Relaxed surfaces of Tc3Pt (P63/mmc)

Miller indices refer to the conventional cell with roughly a = 5.5 Å, c = 4.4 Å. A slab's termination, or an adsorbate's site, needn't be the most stable one. Unless it was free, the lattice is the bulk crystal's, which may come from another functional.

A (0001) slab (4 Pt and 12 Tc atoms), relaxed in r2SCAN:
16
Lattice="5.5138 0 0 -2.7569 4.7751 0 0 0 20.9851" pbc="T T F"
Pt 2.757 1.592 7.249
Tc 0 1.459 7.294
Tc -1.493 4.046 7.294
Tc 1.493 4.046 7.294
Tc 1.292 0.746 9.335
Tc 4.222 0.746 9.335
Tc 2.757 3.283 9.335
Pt 0 3.183 9.473
Pt 2.757 1.592 11.512
Tc 0 1.492 11.65
Tc -1.465 4.029 11.65
Tc 1.465 4.029 11.65
Tc 1.263 0.729 13.692
Tc 4.25 0.729 13.692
Pt 0 3.183 13.736
Tc 2.757 3.316 13.692

A (0001) slab with N added as an adsorbate (1 N, 12 Pt and 36 Tc atoms), relaxed in r2SCAN with the first 24 atoms held:
49
Lattice="0 9.5502 0 -8.2707 4.7751 0 0 0 20.9851" pbc="T T F"
Tc 0 1.459 6.044
Pt -2.757 1.592 5.999
Tc -7.007 4.046 6.044
Tc -4.02 4.046 6.044
Tc -1.493 4.046 6.044
Tc -2.757 6.234 6.044
Pt -5.514 6.367 5.999
Pt 0 6.367 5.999
Tc -6.777 8.821 6.044
Tc -4.25 8.821 6.044
Tc -1.263 8.821 6.044
Tc -5.514 11.009 6.044
Tc -1.292 0.746 8.085
Tc -2.757 3.283 8.085
Tc -6.979 5.521 8.085
Tc -4.049 5.521 8.085
Tc -1.465 5.521 8.085
Tc -5.514 8.058 8.085
Tc 0 8.058 8.085
Tc -6.806 10.296 8.085
Tc -4.222 10.296 8.085
Pt -5.514 3.183 8.223
Pt 0 3.183 8.223
Pt -2.757 7.958 8.223
Pt -5.514 6.367 10.243
Pt -2.757 1.592 10.265
Pt 0 6.367 10.265
Tc -0.002 1.494 10.407
Tc -4.05 4.026 10.406
Tc -1.469 4.031 10.392
Tc -2.754 6.269 10.406
Tc -6.809 8.805 10.406
Tc -4.218 8.805 10.406
Tc -1.288 8.807 10.391
Tc -5.514 11.037 10.392
Tc -6.978 13.576 10.407
Tc -1.275 0.739 12.442
Tc -2.759 3.3 12.443
Tc -1.481 5.514 12.443
Tc -6.792 10.285 12.443
Tc -4.236 10.285 12.443
Tc -8.268 12.851 12.442
Pt -0.042 3.207 12.473
Tc -7.024 5.495 12.509
Tc -4.004 5.494 12.508
Pt -2.715 7.983 12.473
Tc -5.514 8.111 12.508
Pt -5.514 12.685 12.473
N -5.513 6.367 13.395

A (0001) slab with O added as an adsorbate (1 O, 12 Pt and 36 Tc atoms), relaxed in r2SCAN with the first 24 atoms held:
49
Lattice="0 9.5502 0 -8.2707 4.7751 0 0 0 20.9851" pbc="T T F"
Tc 0 1.459 6.044
Pt -2.757 1.592 5.999
Tc -7.007 4.046 6.044
Tc -4.02 4.046 6.044
Tc -1.493 4.046 6.044
Tc -2.757 6.234 6.044
Pt -5.514 6.367 5.999
Pt 0 6.367 5.999
Tc -6.777 8.821 6.044
Tc -4.25 8.821 6.044
Tc -1.263 8.821 6.044
Tc -5.514 11.009 6.044
Tc -1.292 0.746 8.085
Tc -2.757 3.283 8.085
Tc -6.979 5.521 8.085
Tc -4.049 5.521 8.085
Tc -1.465 5.521 8.085
Tc -5.514 8.058 8.085
Tc 0 8.058 8.085
Tc -6.806 10.296 8.085
Tc -4.222 10.296 8.085
Pt -5.514 3.183 8.223
Pt 0 3.183 8.223
Pt -2.757 7.958 8.223
Pt -2.757 1.592 10.245
Pt -5.514 6.367 10.269
Pt 0 6.367 10.269
Tc 0 1.492 10.408
Tc -6.981 4.03 10.388
Tc -4.049 4.029 10.408
Tc -1.464 4.029 10.408
Tc -2.757 6.264 10.388
Tc -6.803 8.805 10.388
Tc -4.221 8.804 10.408
Tc -1.292 8.804 10.408
Tc -5.514 11.042 10.408
Tc -7.007 5.503 12.445
Tc -4.019 5.505 12.445
Tc -1.494 5.505 12.445
Tc -5.515 8.092 12.445
Tc -6.777 10.278 12.445
Tc -8.269 12.867 12.445
Tc -1.242 0.717 12.497
Pt -5.548 3.203 12.471
Tc -2.757 3.341 12.497
Pt -2.757 7.919 12.471
Pt -8.236 7.978 12.471
Tc -4.272 10.267 12.497
O -2.757 1.592 13.508

A (10-10) slab (4 Pt and 12 Tc atoms), relaxed in r2SCAN:
16
Lattice="4.3634 0 0 0 5.5138 0 0 0 22.3985" pbc="T T F"
Pt 3.273 0 7.339
Tc 3.273 2.757 7.371
Tc 1.091 1.479 8.029
Tc 1.091 4.035 8.029
Tc 3.273 1.478 9.562
Tc 3.273 4.036 9.562
Tc 1.091 2.757 10.291
Pt 1.091 0 10.411
Pt 3.273 2.757 11.988
Tc 3.273 0 12.107
Tc 1.091 1.279 12.837
Tc 1.091 4.235 12.837
Tc 3.273 1.278 14.369
Tc 3.273 4.236 14.369
Tc 1.091 0 15.027
Pt 1.091 2.757 15.059

A (10-10) slab with N added as an adsorbate (1 N, 8 Pt and 24 Tc atoms), relaxed in r2SCAN with the first 16 atoms held:
33
Lattice="4.3634 5.5138 0 -4.3634 5.5138 0 0 0 22.3985" pbc="T T F"
Tc -1.091 2.757 6.121
Pt -1.091 5.514 6.089
Pt 3.273 5.514 6.089
Tc -1.091 8.271 6.121
Tc 1.091 1.479 6.779
Tc 1.091 4.035 6.779
Tc 1.091 6.993 6.779
Tc 1.091 9.548 6.779
Tc -1.091 1.478 8.312
Tc -1.091 4.036 8.312
Tc -1.091 6.992 8.312
Tc -1.091 9.55 8.312
Tc 1.091 2.757 9.041
Tc 1.091 8.271 9.041
Pt -3.273 5.514 9.161
Pt 1.091 5.514 9.161
Pt -1.091 2.748 10.732
Pt -1.091 8.28 10.732
Tc -1.091 5.514 10.837
Tc 3.273 5.514 10.868
Tc -3.277 4.233 11.594
Tc 1.096 4.233 11.594
Tc -3.277 6.795 11.594
Tc 1.096 6.795 11.594
Tc -1.091 4.206 13.106
Tc 3.273 4.243 13.115
Tc -1.091 6.821 13.106
Tc 3.273 6.785 13.115
Pt 1.091 2.757 13.816
Tc -3.174 5.514 13.83
Tc 0.993 5.514 13.83
Pt 1.091 8.271 13.816
N -1.091 5.514 14.616

A (10-10) slab with N added as an adsorbate (1 N, 8 Pt and 24 Tc atoms), relaxed in r2SCAN with the first 16 atoms held:
33
Lattice="4.3634 5.5138 0 -4.3634 5.5138 0 0 0 22.3985" pbc="T T F"
Tc -1.091 2.757 6.121
Pt -1.091 5.514 6.089
Pt 3.273 5.514 6.089
Tc -1.091 8.271 6.121
Tc 1.091 1.479 6.779
Tc 1.091 4.035 6.779
Tc 1.091 6.993 6.779
Tc 1.091 9.548 6.779
Tc -1.091 1.478 8.312
Tc -1.091 4.036 8.312
Tc -1.091 6.992 8.312
Tc -1.091 9.55 8.312
Tc 1.091 2.757 9.041
Tc 1.091 8.271 9.041
Pt -3.273 5.514 9.161
Pt 1.091 5.514 9.161
Pt -1.092 2.742 10.748
Pt -1.089 8.281 10.745
Tc -1.092 5.503 10.852
Tc 3.282 5.523 10.872
Tc -3.27 4.238 11.579
Tc 1.108 4.218 11.574
Tc -3.266 6.801 11.577
Tc 1.07 6.78 11.556
Tc -1.07 4.202 13.083
Tc 3.249 4.202 13.1
Tc -1.072 6.783 13.101
Tc 3.251 6.866 13.175
Tc -3.203 5.52 13.836
Tc 1.054 5.515 13.766
Pt 1.067 8.285 13.788
Pt 1.132 2.768 13.866
N -0.03 1.186 14.729

A (10-10) slab with O added as an adsorbate (1 O, 8 Pt and 24 Tc atoms), relaxed in r2SCAN with the first 16 atoms held:
33
Lattice="4.3634 5.5138 0 -4.3634 5.5138 0 0 0 22.3985" pbc="T T F"
Tc -1.091 2.757 6.121
Pt -1.091 5.514 6.089
Pt 3.273 5.514 6.089
Tc -1.091 8.271 6.121
Tc 1.091 1.479 6.779
Tc 1.091 4.035 6.779
Tc 1.091 6.993 6.779
Tc 1.091 9.548 6.779
Tc -1.091 1.478 8.312
Tc -1.091 4.036 8.312
Tc -1.091 6.992 8.312
Tc -1.091 9.55 8.312
Tc 1.091 2.757 9.041
Tc 1.091 8.271 9.041
Pt -3.273 5.514 9.161
Pt 1.091 5.514 9.161
Pt -1.091 2.754 10.742
Pt -1.091 8.274 10.742
Tc -1.09 5.514 10.837
Tc 3.274 5.514 10.857
Tc -3.277 4.231 11.589
Tc 1.093 4.232 11.591
Tc -3.277 6.797 11.589
Tc 1.093 6.796 11.591
Tc -1.089 4.218 13.095
Tc 3.275 4.241 13.11
Tc -1.089 6.81 13.095
Tc 3.275 6.787 13.11
Pt 1.093 2.757 13.81
Tc -3.218 5.514 13.802
Tc 1.039 5.514 13.807
Pt 1.093 8.27 13.81
O -1.099 5.514 14.673
